Relaxed structures: I4/mmm SnF4(001) on P4/nmm CaHI(001)

1 cell of SnF4(001) on 1 of CaHI(001), with [010] along [100]; the film is strained by −1.3% and −1.3% in the plane and +0.3% along its normal. The learned potential PET-MAD placed the film on the substrate, for up to three pairs of terminations. DFT then relaxed up to 6 Å on each side of the interface, with the rest of the substrate held and the rest of the film rigid, and the same atoms of each slab alone.

The interface (6 Ca, 20 F, 6 H, 6 I and 5 Sn atoms), relaxed in r2SCAN+rVV10:
43
Lattice="4.0116 0 0 0 4.0116 0 0 0 57.6" pbc="T T F"
I 2.009 4.011 6.905
Ca 0.002 2.004 8.498
H 0.002 0 9.711
H 2.004 2.005 9.71
Ca 2.006 0 10.922
I 0 2.006 12.494
I 2.006 0 15.679
Ca 0 2.006 17.251
H 0 0 18.466
H 2.006 2.006 18.466
Ca 2.006 0 19.68
I 0 2.006 21.252
I 2.006 0 24.437
Ca 4.01 2.006 25.999
H 4.01 0 27.197
H 2.004 2.006 27.197
Ca 2.004 0 28.409
I 4.009 2.006 29.907
F 2.002 0.001 31.592
F 4.008 0.002 33.434
F 2.002 2.007 33.434
Sn 2.002 0.001 33.472
F 2.002 0.002 35.365
F 4.008 2.007 35.392
F 4.007 0.002 37.287
F 2.002 2.007 37.288
Sn 4.008 2.008 37.288
F 2.002 0.002 39.198
F 4.007 2.007 39.192
Sn 2.002 0.002 41.102
F 4.008 0.002 41.103
F 2.001 2.007 41.101
F 2.002 0.001 43.006
F 4.008 2.007 43.012
F 4.007 0.002 44.916
F 2.002 2.007 44.917
Sn 4.008 2.008 44.916
F 4.005 2.009 46.811
F 1.996 0.004 46.937
F 2.001 2.004 48.849
Sn 1.996 4.009 48.831
F 4.002 4.01 48.846
F 1.987 0.001 50.71

The strained slab of I4/mmm SnF4(001) alone (20 F and 5 Sn atoms), relaxed in r2SCAN+rVV10:
25
Lattice="4.0116 0 0 0 4.0116 0 0 0 33.6" pbc="T T F"
F 1.997 0.002 7.239
Sn 1.997 0.002 9.112
F 4.003 0.002 9.09
F 1.998 2.008 9.09
F 1.999 0.004 11.005
F 4.006 2.009 11.093
F 4.007 0.003 12.985
F 2.002 2.009 12.987
Sn 4.008 2.009 12.986
F 2.002 0.003 14.896
F 4.007 2.008 14.89
Sn 2.002 0.003 16.8
F 4.008 0.003 16.801
F 2.001 2.009 16.8
F 2.002 0.003 18.704
F 4.008 2.009 18.711
F 4.007 0.003 20.614
F 2.002 2.009 20.615
Sn 4.008 2.009 20.615
F 4.005 2.01 22.509
F 1.996 0.005 22.635
F 2.001 2.006 24.547
Sn 1.996 4.01 24.529
F 4.002 4.011 24.544
F 1.987 0.002 26.409
